Relaxed structures from a DFT study of a regular Si-Si bond near the interface of SiO2 on relaxed Si0.25Ge0.75(001)

They can include metastable forms and reference structures, such as a clean host or a free molecule. Learned potentials proposed many of the starting structures, and made any amorphous part.

A reaction's end (Ge70H6O72Si66), relaxed in r2SCAN:
214
Lattice="11.2212 0 0 0 11.2212 0 0.0683 0.5976 30.4881" pbc="T T T"
O 10.563 5.563 0.096
O 11.159 0.324 0.361
O 3.576 11.129 0.435
Ge 6.68 1.163 0.499
Ge 1.669 7.417 0.477
O 5.357 9.292 0.468
Si 4.791 4.81 0.714
Si 6.678 6.364 0.736
Si 0.988 1.496 0.82
Si 10.101 10.381 0.827
Si 9.639 4.486 0.892
Si 5.886 8.364 1.716
Si 2.773 0.376 1.821
Ge 5.675 2.928 1.925
Ge 2.906 5.812 1.869
Ge 8.353 0.185 2.03
Ge 0.106 8.643 1.958
Ge 11.059 3.039 2.114
Ge 8.315 5.741 2.327
Ge 4.184 1.598 3.332
Ge 1.463 4.406 3.337
Ge 4.303 7.257 3.283
Ge 7.055 9.815 3.319
Ge 1.59 10.022 3.313
Ge 9.868 7.268 3.418
Ge 9.716 1.594 3.519
Ge 7.016 4.183 3.59
Ge 0.044 0.132 4.745
Si 2.921 8.619 4.744
Ge 5.596 11.3 4.69
Si 2.836 3.002 4.756
Ge 5.572 5.739 4.79
Ge 0.035 5.783 4.779
Si 8.483 8.607 4.822
Si 8.442 2.935 4.991
Ge 1.442 1.592 6.133
Ge 1.479 7.221 6.124
Ge 7.067 7.164 6.141
Ge 7.003 1.482 6.192
Si 4.18 4.358 6.175
Si 9.865 4.378 6.204
Si 4.236 9.968 6.156
Si 9.861 9.976 6.169
Ge 2.851 0.153 7.545
Ge 5.638 8.589 7.54
Ge 0.034 2.98 7.57
Ge 5.594 2.955 7.553
Ge 2.825 5.769 7.564
Ge 8.463 5.762 7.578
Ge 0.034 8.592 7.56
Ge 8.469 11.339 7.582
Ge 4.208 1.574 9.012
Ge 9.846 1.571 8.993
Ge 7.054 4.329 8.984
Ge 1.442 4.357 9.005
Ge 4.228 7.192 8.976
Ge 9.836 7.193 9.004
Ge 7.057 9.947 9
Ge 1.458 9.97 9
Si 2.848 2.992 10.399
Si 8.473 2.965 10.382
Ge 5.614 5.748 10.376
Ge 11.218 5.736 10.404
Si 2.86 8.581 10.39
Si 8.439 8.584 10.394
Ge 0.028 11.371 10.415
Ge 5.641 11.372 10.404
Si 9.81 9.957 11.741
Ge 1.466 1.607 11.797
Ge 7.086 1.595 11.789
Si 9.822 4.324 11.778
Si 4.216 4.363 11.768
Ge 1.454 7.153 11.757
Ge 7.033 7.177 11.768
Si 4.241 9.958 11.757
Ge 8.425 5.72 13.144
Ge 11.184 8.54 13.088
Ge 11.244 3.004 13.217
Ge 5.659 3.05 13.161
Ge 2.828 5.712 13.203
Ge 5.591 8.568 13.187
Ge 2.909 11.383 13.151
Ge 8.487 11.362 13.184
Ge 1.393 9.955 14.418
Ge 4.342 1.604 14.579
Ge 9.844 1.598 14.636
Ge 9.836 7.084 14.552
Ge 4.142 7.183 14.633
Ge 7.087 9.916 14.578
Ge 1.45 4.338 14.728
Ge 7 4.459 14.682
Si 8.51 8.523 15.931
Si 2.667 8.593 15.915
Si 2.887 2.869 16.047
Si 8.431 3.019 15.985
Ge 0.086 11.344 15.955
Ge 5.76 11.363 15.997
Ge 11.244 5.814 16.135
Ge 5.567 5.919 16.143
Ge 3.773 10.366 17.031
Si 2.044 0.856 17.128
Si 10.313 9.506 17.108
Si 7.22 1.549 17.336
Si 0.84 7.832 17.255
Si 4.269 4.296 17.385
Si 7.061 7.388 17.431
Ge 9.905 4.206 17.49
H 10.924 3.162 17.971
O 8.431 0.899 18.273
O 7.739 6.273 18.395
Si 5.557 2.668 18.544
O 3.304 5.082 18.505
O 6.495 8.551 18.462
H 3.975 10.009 18.5
O 9.893 9.93 18.649
O 1.868 0.802 18.789
O 1.035 7.71 18.905
O 4.373 1.61 18.982
Si 8.888 5.506 19.231
Si 9.015 11.082 19.371
Si 2.935 1.589 19.723
O 0.898 5.226 19.662
Si 2.388 4.628 19.765
O 9.951 6.619 19.768
O 2.281 3.045 19.851
O 6.241 3.177 19.923
Si 0.332 6.713 19.972
Si 6.66 9.165 19.956
O 7.71 10.387 20.04
O 9.981 0.619 20.452
O 8.166 4.837 20.529
O 5.216 9.695 20.5
Si 6.717 4.274 20.991
O 5.589 5.433 21.032
O 7.159 8.014 21.003
O 3.194 0.999 21.189
O 2.991 5.122 21.169
O 3.971 7.513 21.271
O 0.67 7.171 21.479
Si 4.232 5.979 21.705
Si 4.425 8.992 21.739
Si 10.563 11.47 21.93
O 3.133 9.83 22.206
O 10.048 9.957 22.152
O 0.952 11.452 22.183
O 6.844 3.512 22.396
Si 2.561 11.345 22.379
Si 6.945 7.99 22.612
O 5.543 8.777 22.922
O 9.907 1.251 23.009
Si 0.516 6.919 23.064
O 6.909 6.472 23.153
O 4.239 5.827 23.316
O 11.031 5.503 23.383
O 8.155 8.677 23.388
Si 9.673 9.157 23.493
O 10.77 8.019 23.724
O 3.098 0.65 23.814
O 1.948 7.003 23.791
Si 6.57 3.061 23.916
O 5.179 2.261 24.068
O 7.709 1.997 24.34
Si 9.322 1.968 24.331
O 9.82 3.481 24.318
Si 3.214 6.293 24.484
Si 10.138 5.008 24.637
Si 7.187 5.934 24.662
O 6.595 4.426 24.811
O 8.789 5.875 24.843
O 9.685 10.105 24.765
Si 4.081 1.391 24.872
O 2.78 4.992 25.323
O 3.929 7.36 25.456
O 9.824 1.253 25.697
O 3.177 2.427 25.712
O 6.531 7.002 25.701
O 4.777 11.593 25.941
O 10.977 5.12 26.006
Si 10.243 10.942 25.987
O 0.636 10.816 26.101
Si 3.209 3.877 26.401
Si 5.193 7.592 26.438
O 5.204 9.164 26.84
O 4.651 4.209 27.05
Si 4.515 10.593 27.204
O 9.604 10.33 27.342
O 2.91 10.451 27.364
Si 1.431 11.045 27.5
O 2.186 3.863 27.628
Si 10.73 5.077 27.594
O 1.331 1.391 27.835
O 5.035 6.72 27.795
O 9.222 5.575 27.941
O 10.946 3.566 28.178
Si 5.242 5.162 28.209
O 6.799 4.734 28.333
O 0.572 6.112 28.262
Si 1.187 2.883 28.408
H 7.342 9.548 28.43
O 5.046 11.164 28.647
H 7.394 8.878 28.743
Si 10.305 9.768 28.687
O 0.65 10.224 28.659
O 10.329 8.169 28.871
Si 8.071 5.403 29.062
Si 0.168 7.09 29.496
O 4.517 4.963 29.642
H 7.434 2.307 29.741
O 7.533 6.796 29.743
O 9.514 10.419 29.929
O 1.585 2.861 29.967
O 8.679 4.453 30.247
Si 5.101 11.334 30.285
H 2.745 9.034 30.436

A reaction's end (Ge70H6O72Si66), relaxed in r2SCAN:
214
Lattice="11.2212 0 0 0 11.2212 0 0.0683 0.5976 30.4881" pbc="T T T"
H 2.714 8.456 0.024
O 10.684 5.525 0.072
O 3.531 0.014 0.387
O 11.091 0.324 0.354
Ge 6.67 1.161 0.494
Si 6.84 6.728 0.453
Ge 1.666 7.444 0.478
O 5.259 9.394 0.589
Si 0.931 1.485 0.822
Si 4.496 4.55 0.808
Si 10.065 10.352 0.826
Si 9.689 4.499 0.855
H 5.678 5.504 1.135
Si 2.724 0.378 1.806
Si 5.92 8.475 1.783
Ge 2.801 5.827 1.921
Ge 8.329 0.182 2.03
Ge 5.62 2.819 1.974
Ge 0.075 8.633 1.963
Ge 11.035 3.037 2.121
Ge 8.277 5.773 2.171
Ge 4.296 7.272 3.263
Ge 1.557 10.02 3.307
Ge 4.116 1.55 3.379
Ge 1.396 4.408 3.382
Ge 9.8 7.255 3.387
Ge 7.027 9.887 3.397
Ge 9.682 1.605 3.513
Ge 6.983 4.242 3.499
Ge 0.013 0.143 4.74
Si 2.892 8.621 4.736
Ge 5.552 0.1 4.757
Si 2.799 3.01 4.773
Ge 5.549 5.755 4.763
Ge 11.187 5.798 4.792
Si 8.462 8.616 4.826
Si 8.387 2.979 4.939
Ge 1.408 1.594 6.142
Ge 1.44 7.233 6.117
Ge 7.037 7.171 6.137
Ge 6.973 1.533 6.192
Si 4.164 4.374 6.166
Si 9.811 4.383 6.202
Si 4.195 9.958 6.178
Si 9.841 9.983 6.17
Ge 5.61 8.586 7.548
Ge 2.818 0.156 7.556
Ge 5.566 2.981 7.566
Ge 11.214 2.987 7.565
Ge 2.796 5.78 7.551
Ge 8.426 5.771 7.583
Ge 11.231 8.604 7.566
Ge 8.441 11.363 7.565
Ge 4.183 1.584 9.011
Ge 9.817 1.577 8.996
Ge 7.025 4.345 8.999
Ge 1.415 4.365 8.994
Ge 4.198 7.193 8.98
Ge 9.81 7.201 9.003
Ge 1.43 9.976 9.012
Ge 7.034 9.962 8.988
Si 2.821 3.001 10.395
Si 8.449 2.973 10.386
Ge 11.197 5.744 10.4
Ge 5.585 5.757 10.387
Si 2.838 8.587 10.396
Si 8.415 8.598 10.388
Ge 5.62 11.381 10.401
Ge 11.222 11.38 10.42
Si 9.786 9.964 11.744
Ge 1.445 1.616 11.797
Ge 7.065 1.601 11.792
Si 9.805 4.331 11.778
Si 4.19 4.367 11.772
Ge 1.433 7.158 11.76
Ge 7.011 7.189 11.766
Si 4.223 9.965 11.757
Ge 8.406 5.729 13.14
Ge 11.164 8.547 13.09
Ge 2.892 11.391 13.149
Ge 11.227 3.011 13.219
Ge 5.638 3.055 13.164
Ge 2.809 5.717 13.208
Ge 5.574 8.576 13.19
Ge 8.467 11.369 13.188
Ge 1.379 9.963 14.417
Ge 4.327 1.605 14.583
Ge 9.831 1.602 14.637
Ge 9.819 7.089 14.552
Ge 4.13 7.186 14.635
Ge 7.071 9.921 14.583
Ge 1.436 4.341 14.731
Ge 6.987 4.463 14.682
Si 8.496 8.528 15.932
Si 2.655 8.599 15.911
Si 8.419 3.023 15.987
Ge 0.075 11.35 15.958
Ge 5.747 11.368 16.004
Si 2.874 2.872 16.052
Ge 11.23 5.819 16.132
Ge 5.559 5.923 16.145
Ge 3.761 10.368 17.037
Si 2.034 0.86 17.137
Si 10.302 9.51 17.106
Si 0.829 7.836 17.246
Si 7.215 1.55 17.342
Si 4.266 4.295 17.384
Si 7.056 7.389 17.437
Ge 9.899 4.209 17.489
H 10.921 3.165 17.962
O 8.426 0.9 18.282
O 7.742 6.275 18.396
Si 5.553 2.667 18.548
O 3.303 5.083 18.504
O 6.492 8.547 18.475
H 3.964 10.004 18.504
O 9.888 9.93 18.649
O 1.862 0.808 18.799
O 1.033 7.712 18.894
O 4.37 1.61 18.986
Si 8.891 5.509 19.233
Si 9.014 11.081 19.377
Si 2.934 1.591 19.732
O 0.899 5.228 19.657
Si 2.389 4.632 19.766
O 9.954 6.621 19.774
O 2.285 3.049 19.862
O 6.239 3.175 19.927
Si 0.336 6.717 19.966
Si 6.662 9.161 19.969
O 7.711 10.384 20.049
O 9.983 0.61 20.459
O 8.17 4.835 20.529
O 5.219 9.693 20.513
Si 6.724 4.269 20.994
O 5.597 5.43 21.039
O 7.164 8.011 21.016
O 3.196 1 21.198
O 2.994 5.135 21.165
O 3.986 7.515 21.31
O 0.695 7.183 21.467
Si 4.241 5.973 21.716
Si 4.44 8.998 21.764
Si 10.57 11.457 21.935
O 3.15 9.837 22.233
O 10.063 9.941 22.155
O 0.959 11.446 22.188
O 6.862 3.506 22.398
Si 2.567 11.35 22.393
Si 6.958 7.99 22.628
O 5.568 8.797 22.94
O 9.914 1.231 23.019
Si 0.525 6.896 23.044
O 6.901 6.474 23.175
O 11.001 5.487 23.308
O 4.245 5.788 23.323
O 8.18 8.659 23.4
Si 9.698 9.138 23.497
O 10.795 7.999 23.723
O 3.09 0.666 23.83
O 1.944 6.936 23.798
Si 6.586 3.048 23.916
O 5.209 2.223 24.057
Si 9.344 1.952 24.344
O 9.864 3.458 24.337
O 7.732 1.998 24.35
Si 3.246 6.301 24.493
Si 10.159 4.999 24.601
Si 7.194 5.917 24.675
O 6.593 4.411 24.813
O 8.799 5.842 24.835
O 9.721 10.082 24.772
Si 4.097 1.388 24.88
O 2.897 5.048 25.433
O 3.967 7.451 25.368
O 9.833 1.229 25.709
O 3.235 2.462 25.714
O 6.543 6.97 25.736
O 11.065 5.155 25.925
Si 10.258 10.921 26.001
O 4.767 11.579 25.954
O 0.651 10.805 26.129
Si 5.191 7.6 26.418
Si 3.312 3.882 26.459
O 5.263 9.159 26.869
O 4.758 4.151 27.133
Si 4.529 10.572 27.218
O 9.611 10.301 27.351
O 2.926 10.387 27.376
Si 10.818 5.066 27.513
Si 1.464 11.029 27.517
O 2.293 3.853 27.69
O 4.906 6.707 27.738
O 1.441 1.381 27.832
O 9.299 5.535 27.829
O 11.021 3.542 28.062
O 0.648 6.086 28.222
Si 5.246 5.21 28.255
Si 1.244 2.871 28.396
O 6.823 4.941 28.428
Si 10.329 9.743 28.688
O 0.655 10.262 28.693
O 5.046 11.15 28.664
O 10.42 8.143 28.809
Si 8.21 5.508 29.017
Si 0.245 7.067 29.455
O 4.487 4.985 29.672
O 7.956 6.98 29.667
H 7.402 2.404 29.773
O 9.495 10.338 29.935
O 1.533 2.862 29.977
H 5.707 7.469 30.049
O 8.76 4.488 30.174
Si 5.062 11.379 30.293

A reaction's end (Ge70H6O72Si66), relaxed in r2SCAN:
214
Lattice="11.2212 0 0 0 11.2212 0 0.0683 0.5976 30.4881" pbc="T T T"
H 2.729 8.533 0.041
O 10.716 5.66 0.197
H 6.818 4.042 0.334
O 11.094 0.315 0.37
Ge 1.712 7.495 0.503
O 5.34 9.25 0.463
O 3.549 11.09 0.453
Ge 6.604 1.117 0.601
Si 4.782 4.818 0.722
Si 6.697 6.373 0.72
Si 0.944 1.478 0.796
Si 9.747 4.511 0.823
Si 10.052 10.36 0.839
Si 5.879 8.348 1.726
Si 2.719 0.35 1.817
Ge 2.887 5.822 1.852
Ge 5.543 2.884 2.015
Ge 0.073 8.634 1.968
Ge 8.326 0.16 2.069
Ge 11.065 3.031 2.112
Ge 8.321 5.666 2.274
Ge 1.456 4.406 3.337
Ge 4.295 7.237 3.285
Ge 7.025 9.794 3.344
Ge 1.55 10.009 3.324
Ge 4.089 1.543 3.394
Ge 9.834 7.224 3.401
Ge 9.704 1.595 3.518
Ge 6.995 4.155 3.578
Si 2.902 8.603 4.741
Ge 5.562 11.274 4.715
Ge 0.02 0.128 4.755
Si 2.79 2.995 4.788
Ge 5.569 5.724 4.788
Ge 0.014 5.768 4.779
Si 8.462 8.572 4.822
Si 8.422 2.924 4.992
Ge 1.46 7.207 6.122
Ge 6.982 1.47 6.194
Ge 1.403 1.584 6.159
Si 4.17 4.346 6.177
Si 9.844 4.366 6.208
Ge 7.047 7.145 6.154
Si 4.208 9.944 6.173
Si 9.839 9.956 6.164
Ge 5.579 2.944 7.56
Ge 11.223 2.971 7.589
Ge 8.447 5.749 7.587
Ge 2.81 5.758 7.563
Ge 0.018 8.582 7.56
Ge 5.618 8.571 7.552
Ge 8.448 11.322 7.58
Ge 2.829 11.364 7.554
Ge 4.193 1.563 9.016
Ge 9.819 1.555 9.002
Ge 1.427 4.349 9.008
Ge 7.039 4.317 8.992
Ge 4.208 7.177 8.985
Ge 9.822 7.184 9.008
Ge 7.039 9.935 9.004
Ge 1.438 9.959 9.006
Si 2.834 2.984 10.402
Si 8.455 2.954 10.391
Ge 5.599 5.737 10.383
Ge 11.206 5.73 10.408
Si 2.845 8.573 10.396
Si 8.425 8.576 10.397
Ge 5.628 11.364 10.409
Ge 11.232 11.362 10.42
Si 9.795 9.95 11.747
Ge 1.453 1.601 11.799
Ge 7.07 1.587 11.798
Si 9.811 4.317 11.781
Si 4.202 4.354 11.774
Ge 1.441 7.146 11.764
Ge 7.02 7.169 11.771
Si 4.228 9.951 11.76
Ge 8.415 5.715 13.146
Ge 11.173 8.536 13.093
Ge 5.647 3.045 13.168
Ge 11.235 2.999 13.22
Ge 2.818 5.706 13.208
Ge 5.581 8.563 13.19
Ge 2.899 11.38 13.153
Ge 8.476 11.358 13.191
Ge 1.383 9.955 14.419
Ge 4.332 1.598 14.586
Ge 9.836 1.595 14.639
Ge 9.827 7.081 14.555
Ge 4.135 7.179 14.635
Ge 7.077 9.912 14.583
Ge 1.441 4.333 14.731
Ge 6.991 4.455 14.686
Si 8.507 8.525 15.933
Si 2.661 8.593 15.911
Si 8.425 3.018 15.989
Ge 0.082 11.345 15.959
Ge 5.753 11.36 16.006
Si 2.88 2.867 16.054
Ge 11.236 5.813 16.134
Ge 5.562 5.919 16.146
Ge 3.765 10.362 17.036
Si 2.039 0.856 17.136
Si 10.309 9.511 17.113
Si 0.835 7.833 17.246
Si 7.219 1.547 17.342
Si 4.267 4.296 17.387
Si 7.058 7.392 17.43
Ge 9.899 4.209 17.492
H 10.918 3.165 17.975
O 8.431 0.904 18.284
O 7.74 6.284 18.398
Si 5.558 2.669 18.546
O 3.303 5.082 18.508
O 6.492 8.562 18.454
H 3.962 10 18.504
O 9.9 9.941 18.656
O 1.867 0.805 18.798
O 1.04 7.711 18.893
O 4.372 1.613 18.981
Si 8.889 5.516 19.232
Si 9.02 11.09 19.382
Si 2.937 1.593 19.729
O 0.897 5.23 19.662
Si 2.387 4.631 19.769
O 9.955 6.627 19.77
O 2.282 3.048 19.86
O 6.247 3.176 19.923
Si 6.659 9.17 19.949
Si 0.338 6.721 19.965
O 7.715 10.387 20.045
O 9.979 0.63 20.467
O 8.168 4.845 20.528
O 5.217 9.703 20.496
Si 6.72 4.276 20.989
O 5.587 5.43 21.026
O 7.153 8.008 20.986
O 3.207 1.005 21.194
O 2.988 5.133 21.171
O 3.979 7.519 21.273
O 0.693 7.198 21.462
Si 4.235 5.983 21.704
Si 4.432 8.999 21.738
Si 10.575 11.489 21.944
O 3.142 9.836 22.211
O 10.061 9.977 22.167
O 0.966 11.465 22.186
O 6.856 3.517 22.395
Si 2.573 11.353 22.385
Si 6.95 7.988 22.597
O 5.557 8.787 22.916
O 9.939 1.276 23.031
Si 0.526 6.922 23.042
O 6.906 6.472 23.142
O 11.014 5.506 23.311
O 4.246 5.828 23.314
O 8.172 8.661 23.361
Si 9.682 9.152 23.49
O 10.789 8.022 23.715
O 3.113 0.656 23.82
O 1.948 6.979 23.792
Si 6.59 3.072 23.918
O 5.223 2.231 24.067
Si 9.372 1.986 24.368
O 7.762 2.056 24.357
O 9.939 3.475 24.42
Si 3.233 6.306 24.487
Si 10.18 5.038 24.616
Si 7.192 5.937 24.65
O 6.575 4.441 24.805
O 8.794 5.847 24.809
O 9.662 10.08 24.776
Si 4.105 1.391 24.875
O 2.841 5.021 25.367
O 3.95 7.406 25.425
O 9.827 1.222 25.721
O 3.216 2.449 25.701
O 6.549 7.018 25.689
O 11.07 5.293 25.938
Si 10.228 10.907 26
O 4.78 11.591 25.954
O 0.621 10.766 26.109
Si 3.273 3.884 26.42
Si 5.208 7.608 26.424
O 5.226 9.17 26.868
O 4.725 4.182 27.059
Si 4.514 10.594 27.219
O 9.584 10.295 27.355
O 2.905 10.461 27.373
Si 10.798 5.185 27.521
Si 1.423 11.058 27.492
O 2.264 3.861 27.658
O 1.314 1.419 27.76
O 9.295 5.745 27.809
O 5.031 6.717 27.767
O 10.977 3.639 28.026
O 6.909 4.829 28.215
Si 5.321 5.174 28.184
Si 1.175 2.908 28.349
O 0.645 6.139 28.291
Si 10.306 9.775 28.704
O 0.635 10.287 28.683
O 5.037 11.159 28.666
O 10.384 8.179 28.887
Si 8.182 5.505 28.957
Si 0.258 7.138 29.514
O 4.625 4.951 29.631
O 7.576 6.825 29.73
H 7.373 2.307 29.859
O 1.488 2.848 29.927
O 9.471 10.391 29.937
O 8.985 4.533 30.015
H 6.858 4.07 30.345
Si 5.075 11.301 30.305

A reaction's end (Ge70H6O72Si66), relaxed in r2SCAN:
214
Lattice="11.2212 0 0 0 11.2212 0 0.0683 0.5976 30.4881" pbc="T T T"
O 10.63 5.494 0.04
O 11.175 0.347 0.352
O 5.457 9.314 0.437
O 3.627 11.111 0.44
Ge 6.699 1.216 0.453
Si 4.419 4.711 0.461
Ge 1.639 7.444 0.466
Si 1.032 1.498 0.812
Si 10.098 10.426 0.835
Si 9.722 4.478 0.918
Si 7.119 6.629 0.921
H 6.12 5.639 1.428
Si 2.833 0.411 1.809
Ge 5.698 3.066 1.791
Si 5.939 8.466 1.755
Ge 2.791 5.788 1.864
Ge 8.354 0.248 2.023
Ge 0.148 8.72 1.96
Ge 11.107 3.018 2.13
Ge 8.641 5.819 2.448
Ge 4.302 7.265 3.198
Ge 4.25 1.7 3.272
Ge 1.639 10.086 3.313
Ge 1.433 4.429 3.394
Ge 7.082 9.899 3.355
Ge 9.728 1.619 3.528
Ge 7.082 4.288 3.496
Ge 10.048 7.38 3.546
Ge 0.071 0.171 4.75
Ge 5.625 0.171 4.689
Si 2.877 3.043 4.744
Ge 5.612 5.797 4.727
Si 2.961 8.646 4.713
Si 8.524 8.672 4.843
Ge 0.111 5.829 4.887
Si 8.447 3 4.955
Ge 1.48 1.632 6.124
Si 4.234 4.41 6.145
Ge 7.092 7.206 6.123
Si 4.265 10.016 6.127
Ge 7.039 1.547 6.193
Si 9.87 4.418 6.213
Ge 1.567 7.271 6.17
Si 9.9 10.026 6.191
Ge 2.875 0.181 7.535
Ge 5.623 3.004 7.549
Ge 5.668 8.637 7.521
Ge 8.503 0.174 7.585
Ge 0.06 3.016 7.56
Ge 2.902 5.804 7.579
Ge 8.472 5.801 7.58
Ge 0.072 8.628 7.57
Ge 4.234 1.609 8.998
Ge 9.882 1.613 8.999
Ge 1.478 4.393 8.992
Ge 7.075 4.367 8.992
Ge 4.281 7.236 8.986
Ge 9.861 7.225 9
Ge 1.489 10.007 9.007
Ge 7.087 9.988 8.989
Si 2.87 3.018 10.392
Si 8.498 2.999 10.383
Ge 0.023 5.763 10.394
Ge 5.646 5.783 10.39
Si 2.89 8.611 10.391
Si 8.462 8.616 10.388
Ge 0.054 11.402 10.42
Ge 5.663 11.403 10.395
Si 9.833 9.983 11.739
Ge 1.492 1.636 11.799
Ge 7.11 1.619 11.784
Si 4.236 4.39 11.764
Si 9.848 4.353 11.777
Ge 1.477 7.177 11.751
Ge 7.065 7.207 11.775
Si 4.267 9.987 11.755
Ge 8.45 5.742 13.147
Ge 11.202 8.556 13.084
Ge 0.041 3.026 13.217
Ge 5.677 3.07 13.154
Ge 2.843 5.731 13.201
Ge 5.61 8.589 13.188
Ge 2.928 11.402 13.151
Ge 8.504 11.379 13.181
Ge 1.411 9.968 14.415
Ge 4.361 1.622 14.573
Ge 9.859 1.613 14.631
Ge 9.859 7.101 14.558
Ge 4.157 7.2 14.631
Ge 7.108 9.928 14.579
Ge 1.465 4.357 14.728
Ge 7.018 4.472 14.678
Si 8.522 8.527 15.938
Si 2.677 8.601 15.919
Ge 0.094 11.351 15.947
Si 2.897 2.878 16.039
Si 8.441 3.025 15.984
Ge 5.772 11.373 15.987
Ge 0.035 5.824 16.144
Ge 5.574 5.922 16.137
Ge 3.788 10.377 17.022
Si 2.053 0.861 17.113
Si 10.323 9.516 17.109
Si 7.221 1.554 17.33
Si 0.849 7.841 17.267
Si 4.272 4.301 17.381
Si 7.07 7.375 17.433
Ge 9.914 4.205 17.491
H 10.937 3.16 17.964
O 8.42 0.899 18.28
O 7.732 6.247 18.394
Si 5.554 2.667 18.534
O 3.3 5.082 18.498
O 6.504 8.529 18.471
H 3.994 10.028 18.492
O 9.9 9.941 18.648
O 1.868 0.794 18.773
O 1.029 7.715 18.92
O 4.371 1.614 18.985
Si 8.884 5.49 19.237
Si 9.007 11.079 19.372
Si 2.926 1.584 19.714
O 0.892 5.226 19.653
O 2.264 3.038 19.829
Si 2.38 4.621 19.753
O 9.941 6.615 19.762
O 6.256 3.167 19.906
Si 0.32 6.708 19.974
Si 6.661 9.147 19.963
O 7.71 10.369 20.039
O 9.961 0.613 20.464
O 8.167 4.825 20.543
O 5.213 9.682 20.489
Si 6.717 4.249 20.992
O 5.59 5.409 21.037
O 7.147 8.003 21.026
O 3.166 0.989 21.181
O 2.988 5.097 21.161
O 3.972 7.487 21.234
O 0.639 7.144 21.491
Si 4.226 5.96 21.693
Si 4.405 8.969 21.711
Si 10.539 11.451 21.939
O 3.092 9.79 22.142
O 10.005 9.945 22.167
O 0.928 11.419 22.174
O 6.819 3.464 22.388
Si 2.536 11.305 22.35
Si 6.91 7.984 22.635
O 5.501 8.771 22.917
O 9.902 1.235 23.026
Si 0.463 6.888 23.074
O 6.855 6.471 23.189
O 4.219 5.83 23.304
O 10.953 5.486 23.396
O 8.114 8.672 23.419
Si 9.636 9.145 23.51
O 10.734 8.005 23.73
O 3.092 0.564 23.791
O 1.895 6.941 23.8
Si 6.538 3.006 23.907
O 5.15 2.201 24.069
O 7.67 1.933 24.33
Si 9.284 1.941 24.337
O 9.73 3.469 24.314
Si 3.173 6.236 24.473
Si 10.06 4.989 24.65
Si 7.121 5.897 24.687
O 6.564 4.374 24.794
O 9.663 10.09 24.785
Si 4.067 1.296 24.86
O 8.723 5.868 24.875
O 2.78 4.888 25.256
O 3.849 7.303 25.475
O 9.791 1.243 25.711
O 3.138 2.308 25.704
O 6.439 6.91 25.765
O 4.765 11.481 25.914
O 10.889 5.073 26.025
Si 10.21 10.932 26.009
O 0.603 10.809 26.129
Si 3.203 3.78 26.346
Si 5.091 7.49 26.495
O 4.678 4.082 26.948
O 5.136 9.057 26.931
Si 4.493 10.53 27.218
O 9.562 10.321 27.364
O 2.884 10.45 27.396
Si 1.403 11.041 27.524
O 2.17 3.831 27.565
Si 10.665 5.075 27.617
O 4.863 6.569 27.813
O 1.286 1.383 27.868
O 9.145 5.524 28.005
O 10.941 3.586 28.229
Si 5.116 5.006 28.203
O 0.516 6.158 28.192
Si 1.183 2.892 28.41
O 6.691 4.762 28.516
O 5.06 11.145 28.628
Si 10.271 9.771 28.71
O 0.619 10.21 28.677
O 10.271 8.173 28.909
Si 8.013 5.429 29.164
O 4.222 4.556 29.489
Si 0.158 7.103 29.466
H 7.507 2.283 29.693
O 7.576 6.867 29.829
O 1.61 2.883 29.963
O 9.489 10.438 29.952
Si 5.145 11.347 30.259
O 8.631 4.505 30.369
H 4.967 6.602 30.382
H 2.767 9.012 30.434
